Relaxed structures from a DFT study of Pt(CH2CHCH) adsorbed on Si-terminated PtSi(011) (axes b < a < c)

They can include metastable forms and reference structures, such as a clean host or a free molecule. Learned potentials proposed many of the starting structures, and made any amorphous part.

A slab (C3H4Pt49Si48), relaxed in rev-vdW-DF2 with the first 48 atoms held:
104
Lattice="13.2958 0 0 -5.9615 11.8844 0 0 0 25" pbc="T T F"
Si 6.135 1.099 6
Si 12.101 1.52 6
Si 1.321 4.07 6
Si 7.286 4.491 6
Si -3.494 7.041 6
Si 2.472 7.462 6
Si 4.988 10.012 6
Si -2.342 10.433 6
Pt 3.877 0.831 6.859
Pt 8.06 2.352 6.859
Pt -0.938 3.802 6.859
Pt 3.245 5.323 6.859
Pt 7.544 6.773 6.859
Pt -1.569 8.294 6.859
Pt 2.729 9.744 6.859
Pt 6.912 11.265 6.859
Pt 10.164 0.376 7.21
Pt 1.167 1.826 7.21
Pt 5.35 3.347 7.21
Pt 9.648 4.797 7.21
Pt 0.535 6.318 7.21
Pt 4.834 7.768 7.21
Pt -4.279 9.289 7.21
Pt 0.019 10.739 7.21
Si 7.906 0.108 8.069
Si 10.422 2.658 8.069
Si 3.091 3.079 8.069
Si 5.607 5.629 8.069
Si -1.723 6.051 8.069
Si 0.793 8.601 8.069
Si 6.758 9.022 8.069
Si -4.021 11.572 8.069
Si 4.608 0.151 9.099
Si 7.124 2.701 9.099
Si -0.206 3.122 9.099
Si 2.31 5.672 9.099
Si 8.275 6.093 9.099
Si -2.505 8.643 9.099
Si 3.461 9.065 9.099
Si 5.977 11.615 9.099
Pt 0.567 0.984 9.958
Pt 4.866 2.433 9.958
Pt 9.049 3.955 9.958
Pt 0.051 5.405 9.958
Pt 4.234 6.926 9.958
Pt 8.533 8.376 9.958
Pt -0.58 9.897 9.958
Pt 3.719 11.347 9.958
Pt 1.555 7.917 10.213
Pt 6.941 0.474 10.283
Pt 11.168 1.978 10.277
Pt 2.137 3.438 10.253
Pt 6.383 4.947 10.286
Pt -2.689 6.407 10.286
Pt 5.81 9.376 10.265
Pt -3.273 10.88 10.255
Si -0.721 7.619 11.049
Si 2.846 1.291 11.12
Si 8.932 1.655 11.129
Si 4.165 4.58 11.093
Si 1.708 10.221 11.111
Si 7.793 10.553 11.118
Si -1.992 4.273 11.159
Si 6.514 7.242 11.152
Si 3.242 7.153 12.232
Si -0.458 1.238 12.285
Si 5.538 1.66 12.311
Si 8.027 4.232 12.33
Si 0.7 4.605 12.269
Si 9.141 7.553 12.314
Si -1.603 10.135 12.3
Si 4.384 10.6 12.284
Pt 0.886 7.011 12.832
Pt 1.513 2.384 13.026
Pt 5.163 8.387 13.043
Pt -3.921 9.879 13.038
Pt 10.547 1.028 13.054
Pt 5.707 3.959 13.112
Pt 2.99 4.772 13.1
Pt 10 5.384 13.147
Pt 0.371 11.31 13.107
Pt 3.576 0.427 13.211
Pt 7.825 1.903 13.216
Pt -1.823 7.836 13.161
Pt 2.452 9.375 13.198
Pt 6.669 10.819 13.188
Pt -1.217 3.469 13.279
Pt 7.167 6.412 13.279
Si 0.156 9.028 14.092
Si 1.282 0.151 14.161
Si 3.824 2.711 14.158
Si 9.765 3.144 14.171
Si -0.864 5.805 14.16
Si 7.437 8.683 14.164
Si 2.679 11.644 14.177
Si 4.691 6.202 14.265
Pt 2.377 6.566 15.11
C 0.231 6.014 15.707
C 0.128 8.641 15.959
H 0.388 5.116 16.319
C 0.632 7.244 16.298
H -0.903 8.774 16.335
H 0.759 9.386 16.47
H 1.002 7.167 17.33

A slab (C3H4Pt49Si48), relaxed in rev-vdW-DF2 with the first 48 atoms held:
104
Lattice="13.2958 0 0 -5.9615 11.8844 0 0 0 25" pbc="T T F"
Si 6.135 1.099 6
Si 12.101 1.52 6
Si 1.321 4.07 6
Si 7.286 4.491 6
Si -3.494 7.041 6
Si 2.472 7.462 6
Si 4.988 10.012 6
Si -2.342 10.433 6
Pt 3.877 0.831 6.859
Pt 8.06 2.352 6.859
Pt -0.938 3.802 6.859
Pt 3.245 5.323 6.859
Pt 7.544 6.773 6.859
Pt -1.569 8.294 6.859
Pt 2.729 9.744 6.859
Pt 6.912 11.265 6.859
Pt 10.164 0.376 7.21
Pt 1.167 1.826 7.21
Pt 5.35 3.347 7.21
Pt 9.648 4.797 7.21
Pt 0.535 6.318 7.21
Pt 4.834 7.768 7.21
Pt -4.279 9.289 7.21
Pt 0.019 10.739 7.21
Si 7.906 0.108 8.069
Si 10.422 2.658 8.069
Si 3.091 3.079 8.069
Si 5.607 5.629 8.069
Si -1.723 6.051 8.069
Si 0.793 8.601 8.069
Si 6.758 9.022 8.069
Si -4.021 11.572 8.069
Si 4.608 0.151 9.099
Si 7.124 2.701 9.099
Si -0.206 3.122 9.099
Si 2.31 5.672 9.099
Si 8.275 6.093 9.099
Si -2.505 8.643 9.099
Si 3.461 9.065 9.099
Si 5.977 11.615 9.099
Pt 0.567 0.984 9.958
Pt 4.866 2.433 9.958
Pt 9.049 3.955 9.958
Pt 0.051 5.405 9.958
Pt 4.234 6.926 9.958
Pt 8.533 8.376 9.958
Pt -0.58 9.897 9.958
Pt 3.719 11.347 9.958
Pt 6.936 0.448 10.222
Pt 11.224 1.961 10.291
Pt 2.134 3.445 10.282
Pt 6.345 4.958 10.258
Pt -2.677 6.399 10.277
Pt 1.549 7.911 10.268
Pt 5.797 9.385 10.255
Pt -3.276 10.888 10.265
Si 8.969 1.64 10.942
Si 4.103 4.631 11.139
Si 6.508 7.252 11.13
Si -0.687 7.581 11.122
Si 1.722 10.194 11.13
Si 7.782 10.555 11.119
Si 2.814 1.305 11.159
Si -1.952 4.271 11.153
Si 5.448 1.652 12.246
Si 8.053 4.239 12.249
Si -0.434 1.258 12.323
Si 0.729 4.606 12.309
Si 3.236 7.171 12.326
Si 9.203 7.58 12.293
Si -1.625 10.107 12.288
Si 4.39 10.566 12.314
Pt 7.797 1.882 12.893
Pt 0.371 11.3 12.935
Pt 5.732 4.005 12.961
Pt 0.929 6.928 13.043
Pt -3.93 9.897 13.024
Pt 10.521 0.972 13.108
Pt 1.542 2.427 13.121
Pt 10.001 5.37 13.113
Pt 5.208 8.385 13.063
Pt 3.562 0.422 13.234
Pt 7.257 6.403 13.22
Pt -1.808 7.811 13.203
Pt 6.69 10.84 13.208
Pt -1.246 3.428 13.269
Pt 3.032 4.861 13.263
Pt 2.446 9.399 13.287
Si 9.665 3.051 14.086
Si 0.137 9.084 14.126
Si 2.59 11.771 14.143
Si 1.298 0.18 14.185
Si -0.984 5.696 14.172
Si 4.981 6.096 14.16
Si 7.482 8.688 14.184
Si 3.904 2.735 14.29
Pt 6.004 1.682 14.932
C 7.787 0.573 15.731
C 8.829 3.031 15.808
H 8.321 4.007 15.908
C 7.833 1.929 16.18
H 1.381 11.726 16.42
H 9.63 3.031 16.575
H 7.44 2.088 17.193

A slab (C3H4Pt49Si48), relaxed in rev-vdW-DF2 with the first 48 atoms held:
104
Lattice="13.2958 0 0 -5.9615 11.8844 0 0 0 25" pbc="T T F"
Si 6.135 1.099 6
Si 12.101 1.52 6
Si 1.321 4.07 6
Si 7.286 4.491 6
Si -3.494 7.041 6
Si 2.472 7.462 6
Si 4.988 10.012 6
Si -2.342 10.433 6
Pt 3.877 0.831 6.859
Pt 8.06 2.352 6.859
Pt -0.938 3.802 6.859
Pt 3.245 5.323 6.859
Pt 7.544 6.773 6.859
Pt -1.569 8.294 6.859
Pt 2.729 9.744 6.859
Pt 6.912 11.265 6.859
Pt 10.164 0.376 7.21
Pt 1.167 1.826 7.21
Pt 5.35 3.347 7.21
Pt 9.648 4.797 7.21
Pt 0.535 6.318 7.21
Pt 4.834 7.768 7.21
Pt -4.279 9.289 7.21
Pt 0.019 10.739 7.21
Si 7.906 0.108 8.069
Si 10.422 2.658 8.069
Si 3.091 3.079 8.069
Si 5.607 5.629 8.069
Si -1.723 6.051 8.069
Si 0.793 8.601 8.069
Si 6.758 9.022 8.069
Si -4.021 11.572 8.069
Si 4.608 0.151 9.099
Si 7.124 2.701 9.099
Si -0.206 3.122 9.099
Si 2.31 5.672 9.099
Si 8.275 6.093 9.099
Si -2.505 8.643 9.099
Si 3.461 9.065 9.099
Si 5.977 11.615 9.099
Pt 0.567 0.984 9.958
Pt 4.866 2.433 9.958
Pt 9.049 3.955 9.958
Pt 0.051 5.405 9.958
Pt 4.234 6.926 9.958
Pt 8.533 8.376 9.958
Pt -0.58 9.897 9.958
Pt 3.719 11.347 9.958
Pt 2.131 3.435 10.247
Pt 6.944 0.48 10.273
Pt 11.168 1.97 10.268
Pt 6.364 4.943 10.288
Pt -2.677 6.417 10.267
Pt 1.548 7.908 10.262
Pt 5.81 9.38 10.28
Pt -3.269 10.882 10.258
Si 2.84 1.298 11.125
Si 8.936 1.647 11.128
Si -1.974 4.274 11.126
Si 4.13 4.597 11.112
Si 6.52 7.24 11.143
Si -0.694 7.585 11.11
Si 1.701 10.223 11.096
Si 7.798 10.558 11.119
Si 3.204 7.123 12.223
Si -0.463 1.231 12.286
Si 5.518 1.658 12.296
Si 8.016 4.221 12.29
Si 0.687 4.606 12.292
Si 9.168 7.605 12.299
Si -1.598 10.143 12.302
Si 4.386 10.608 12.257
Pt 1.513 2.4 13.031
Pt 9.987 5.427 13.032
Pt 0.873 6.951 13.008
Pt 5.142 8.398 13.005
Pt 10.514 1.014 13.059
Pt 5.709 3.966 13.122
Pt 2.993 4.805 13.145
Pt -3.915 9.905 13.058
Pt 0.368 11.335 13.072
Pt 3.57 0.433 13.214
Pt 7.808 1.925 13.198
Pt -1.266 3.411 13.215
Pt -1.799 7.858 13.208
Pt 2.438 9.428 13.211
Pt 6.671 10.819 13.188
Pt 7.207 6.401 13.264
Si -1.027 5.7 14.147
Si 1.275 0.17 14.174
Si 3.795 2.711 14.163
Si 9.752 3.181 14.195
Si 7.438 8.683 14.156
Si 0.18 9.081 14.152
Si 2.655 11.679 14.162
Si 5.032 6.026 14.337
Pt 3.188 7.36 14.793
C 0.299 8.978 16.06
C 1.843 6.902 16.211
H 1.018 9.775 16.322
H -0.669 9.253 16.506
C 0.762 7.64 16.565
H 1.997 5.952 16.735
H 0.132 7.214 17.358

A slab (C3H4Pt49Si48), relaxed in rev-vdW-DF2 with the first 48 atoms held:
104
Lattice="13.2958 0 0 -5.9615 11.8844 0 0 0 25" pbc="T T F"
Si 6.135 1.099 6
Si 12.101 1.52 6
Si 1.321 4.07 6
Si 7.286 4.491 6
Si -3.494 7.041 6
Si 2.472 7.462 6
Si 4.988 10.012 6
Si -2.342 10.433 6
Pt 3.877 0.831 6.859
Pt 8.06 2.352 6.859
Pt -0.938 3.802 6.859
Pt 3.245 5.323 6.859
Pt 7.544 6.773 6.859
Pt -1.569 8.294 6.859
Pt 2.729 9.744 6.859
Pt 6.912 11.265 6.859
Pt 10.164 0.376 7.21
Pt 1.167 1.826 7.21
Pt 5.35 3.347 7.21
Pt 9.648 4.797 7.21
Pt 0.535 6.318 7.21
Pt 4.834 7.768 7.21
Pt -4.279 9.289 7.21
Pt 0.019 10.739 7.21
Si 7.906 0.108 8.069
Si 10.422 2.658 8.069
Si 3.091 3.079 8.069
Si 5.607 5.629 8.069
Si -1.723 6.051 8.069
Si 0.793 8.601 8.069
Si 6.758 9.022 8.069
Si -4.021 11.572 8.069
Si 4.608 0.151 9.099
Si 7.124 2.701 9.099
Si -0.206 3.122 9.099
Si 2.31 5.672 9.099
Si 8.275 6.093 9.099
Si -2.505 8.643 9.099
Si 3.461 9.065 9.099
Si 5.977 11.615 9.099
Pt 0.567 0.984 9.958
Pt 4.866 2.433 9.958
Pt 9.049 3.955 9.958
Pt 0.051 5.405 9.958
Pt 4.234 6.926 9.958
Pt 8.533 8.376 9.958
Pt -0.58 9.897 9.958
Pt 3.719 11.347 9.958
Pt -2.67 6.413 10.241
Pt 6.959 0.476 10.265
Pt 11.175 1.974 10.286
Pt 2.135 3.448 10.264
Pt 6.355 4.93 10.261
Pt 1.542 7.91 10.258
Pt 5.801 9.389 10.278
Pt -3.274 10.884 10.271
Si 2.829 1.307 11.123
Si 8.951 1.629 11.137
Si -1.961 4.275 11.137
Si 4.112 4.619 11.108
Si 6.52 7.244 11.094
Si -0.691 7.589 11.119
Si 1.697 10.209 11.119
Si 7.787 10.564 11.124
Si 8.035 4.205 12.229
Si -0.48 1.252 12.293
Si 5.47 1.641 12.282
Si 0.682 4.638 12.295
Si 3.221 7.187 12.307
Si 9.207 7.623 12.269
Si -1.605 10.159 12.288
Si 4.359 10.588 12.31
Pt 1.496 2.458 13.034
Pt 5.643 3.955 13.043
Pt 10.047 5.437 12.957
Pt 0.375 11.353 13.016
Pt 10.491 1.024 13.108
Pt 0.9 6.941 13.057
Pt 5.193 8.368 13.092
Pt -3.931 9.922 13.056
Pt 3.53 0.442 13.21
Pt 7.759 1.91 13.182
Pt 2.996 4.9 13.201
Pt 7.25 6.398 13.177
Pt -1.794 7.88 13.2
Pt 2.418 9.36 13.216
Pt 6.647 10.844 13.186
Pt -1.265 3.428 13.266
Si 7.468 8.696 14.12
Si 1.253 0.202 14.197
Si 3.748 2.731 14.164
Si -1.026 5.725 14.153
Si 4.978 6.115 14.155
Si 0.137 9.116 14.171
Si 2.626 11.664 14.162
Si 9.819 3.149 14.304
Pt 7.809 4.21 14.824
C 5.08 6.007 16.065
C 7.622 5.612 16.246
H 4.716 4.988 16.291
H 4.365 6.715 16.512
C 6.467 6.225 16.605
H 8.543 5.917 16.756
H 6.537 6.966 17.413

A slab (C3H4Pt49Si48), relaxed in rev-vdW-DF2 with the first 48 atoms held:
104
Lattice="13.2958 0 0 -5.9615 11.8844 0 0 0 25" pbc="T T F"
Si 6.135 1.099 6
Si 12.101 1.52 6
Si 1.321 4.07 6
Si 7.286 4.491 6
Si -3.494 7.041 6
Si 2.472 7.462 6
Si 4.988 10.012 6
Si -2.342 10.433 6
Pt 3.877 0.831 6.859
Pt 8.06 2.352 6.859
Pt -0.938 3.802 6.859
Pt 3.245 5.323 6.859
Pt 7.544 6.773 6.859
Pt -1.569 8.294 6.859
Pt 2.729 9.744 6.859
Pt 6.912 11.265 6.859
Pt 10.164 0.376 7.21
Pt 1.167 1.826 7.21
Pt 5.35 3.347 7.21
Pt 9.648 4.797 7.21
Pt 0.535 6.318 7.21
Pt 4.834 7.768 7.21
Pt -4.279 9.289 7.21
Pt 0.019 10.739 7.21
Si 7.906 0.108 8.069
Si 10.422 2.658 8.069
Si 3.091 3.079 8.069
Si 5.607 5.629 8.069
Si -1.723 6.051 8.069
Si 0.793 8.601 8.069
Si 6.758 9.022 8.069
Si -4.021 11.572 8.069
Si 4.608 0.151 9.099
Si 7.124 2.701 9.099
Si -0.206 3.122 9.099
Si 2.31 5.672 9.099
Si 8.275 6.093 9.099
Si -2.505 8.643 9.099
Si 3.461 9.065 9.099
Si 5.977 11.615 9.099
Pt 0.567 0.984 9.958
Pt 4.866 2.433 9.958
Pt 9.049 3.955 9.958
Pt 0.051 5.405 9.958
Pt 4.234 6.926 9.958
Pt 8.533 8.376 9.958
Pt -0.58 9.897 9.958
Pt 3.719 11.347 9.958
Pt 6.946 0.463 10.243
Pt 6.363 4.954 10.25
Pt 11.185 1.974 10.285
Pt 2.129 3.45 10.276
Pt -2.669 6.402 10.286
Pt 1.55 7.91 10.264
Pt 5.803 9.387 10.262
Pt -3.272 10.883 10.269
Si 2.827 1.306 11.112
Si 8.954 1.623 11.111
Si 4.103 4.643 11.12
Si 6.511 7.251 11.127
Si -0.682 7.582 11.119
Si 1.696 10.212 11.116
Si 7.787 10.559 11.121
Si -1.95 4.263 11.157
Si 8.027 4.151 12.232
Si -0.403 1.254 12.301
Si 5.54 1.632 12.274
Si 0.739 4.598 12.317
Si 3.223 7.177 12.286
Si 9.171 7.595 12.279
Si -1.604 10.122 12.272
Si 4.378 10.592 12.289
Pt 5.696 3.993 12.906
Pt 9.972 5.409 13.012
Pt 0.898 6.922 13.041
Pt 5.175 8.42 13.044
Pt -3.923 9.898 13.04
Pt 0.359 11.296 13.033
Pt 10.571 0.986 13.128
Pt 7.837 1.792 13.15
Pt 1.578 2.426 13.139
Pt 3.574 0.43 13.181
Pt -1.816 7.835 13.189
Pt 2.419 9.349 13.201
Pt 6.693 10.851 13.207
Pt -1.222 3.412 13.269
Pt 3.032 4.905 13.257
Pt 7.178 6.446 13.27
Si 3.914 2.761 14.126
Si -1.028 5.701 14.145
Si 1.309 0.183 14.18
Si 4.902 6.179 14.23
Si 7.451 8.708 14.165
Si 0.134 9.07 14.165
Si 2.674 11.607 14.176
Si 9.873 3.037 14.31
Pt 7.982 4.323 14.77
H 5.535 1.678 15.513
C 4.786 2.429 15.823
C 6.618 4.199 16.237
H 4.062 1.93 16.486
C 5.439 3.58 16.502
H 6.918 4.973 16.965
H 4.888 3.962 17.372

A slab (C3H4Pt49Si48), relaxed in rev-vdW-DF2 with the first 48 atoms held:
104
Lattice="13.2958 0 0 -5.9615 11.8844 0 0 0 25" pbc="T T F"
Si 6.135 1.099 6
Si 12.101 1.52 6
Si 1.321 4.07 6
Si 7.286 4.491 6
Si -3.494 7.041 6
Si 2.472 7.462 6
Si 4.988 10.012 6
Si -2.342 10.433 6
Pt 3.877 0.831 6.859
Pt 8.06 2.352 6.859
Pt -0.938 3.802 6.859
Pt 3.245 5.323 6.859
Pt 7.544 6.773 6.859
Pt -1.569 8.294 6.859
Pt 2.729 9.744 6.859
Pt 6.912 11.265 6.859
Pt 10.164 0.376 7.21
Pt 1.167 1.826 7.21
Pt 5.35 3.347 7.21
Pt 9.648 4.797 7.21
Pt 0.535 6.318 7.21
Pt 4.834 7.768 7.21
Pt -4.279 9.289 7.21
Pt 0.019 10.739 7.21
Si 7.906 0.108 8.069
Si 10.422 2.658 8.069
Si 3.091 3.079 8.069
Si 5.607 5.629 8.069
Si -1.723 6.051 8.069
Si 0.793 8.601 8.069
Si 6.758 9.022 8.069
Si -4.021 11.572 8.069
Si 4.608 0.151 9.099
Si 7.124 2.701 9.099
Si -0.206 3.122 9.099
Si 2.31 5.672 9.099
Si 8.275 6.093 9.099
Si -2.505 8.643 9.099
Si 3.461 9.065 9.099
Si 5.977 11.615 9.099
Pt 0.567 0.984 9.958
Pt 4.866 2.433 9.958
Pt 9.049 3.955 9.958
Pt 0.051 5.405 9.958
Pt 4.234 6.926 9.958
Pt 8.533 8.376 9.958
Pt -0.58 9.897 9.958
Pt 3.719 11.347 9.958
Pt 6.96 0.489 10.196
Pt 11.189 1.956 10.291
Pt 2.131 3.457 10.28
Pt 6.344 4.944 10.274
Pt -2.675 6.408 10.27
Pt 1.547 7.893 10.277
Pt 5.802 9.384 10.256
Pt -3.277 10.88 10.257
Si 1.77 10.184 11.048
Si 2.805 1.311 11.125
Si 8.955 1.647 11.072
Si -1.96 4.27 11.127
Si 4.107 4.621 11.149
Si 6.507 7.246 11.123
Si -0.683 7.567 11.135
Si 7.781 10.553 11.124
Si 5.472 1.634 12.245
Si -0.459 1.235 12.32
Si 8.07 4.23 12.264
Si 0.733 4.631 12.313
Si 3.216 7.124 12.322
Si 9.202 7.577 12.285
Si -1.647 10.11 12.293
Si 4.379 10.545 12.312
Pt 0.412 11.301 12.733
Pt 5.741 3.925 13.004
Pt 5.202 8.353 13.04
Pt -3.962 9.861 13.042
Pt 7.842 1.935 13.107
Pt 1.519 2.439 13.112
Pt 10.039 5.414 13.055
Pt 0.896 6.915 13.147
Pt 3.479 0.38 13.172
Pt 10.487 0.928 13.159
Pt -1.24 3.398 13.21
Pt 7.248 6.362 13.197
Pt -1.777 7.851 13.231
Pt 2.442 9.332 13.204
Pt 6.671 10.82 13.214
Pt 3.052 4.839 13.28
Si 9.761 3.145 14.13
Si 0.175 9.219 14.103
Si 2.474 11.625 14.142
Si 1.254 0.182 14.178
Si -0.994 5.687 14.187
Si 4.991 6.071 14.153
Si 7.452 8.651 14.18
Si 3.842 2.638 14.273
Pt 5.705 1.194 14.857
C 7.49 0.119 15.735
C -0.184 9.973 15.827
H -1.28 9.962 15.957
C 0.337 11.363 16.183
H 7.952 0.839 16.423
H 0.215 9.267 16.583
H -0.003 11.667 17.183
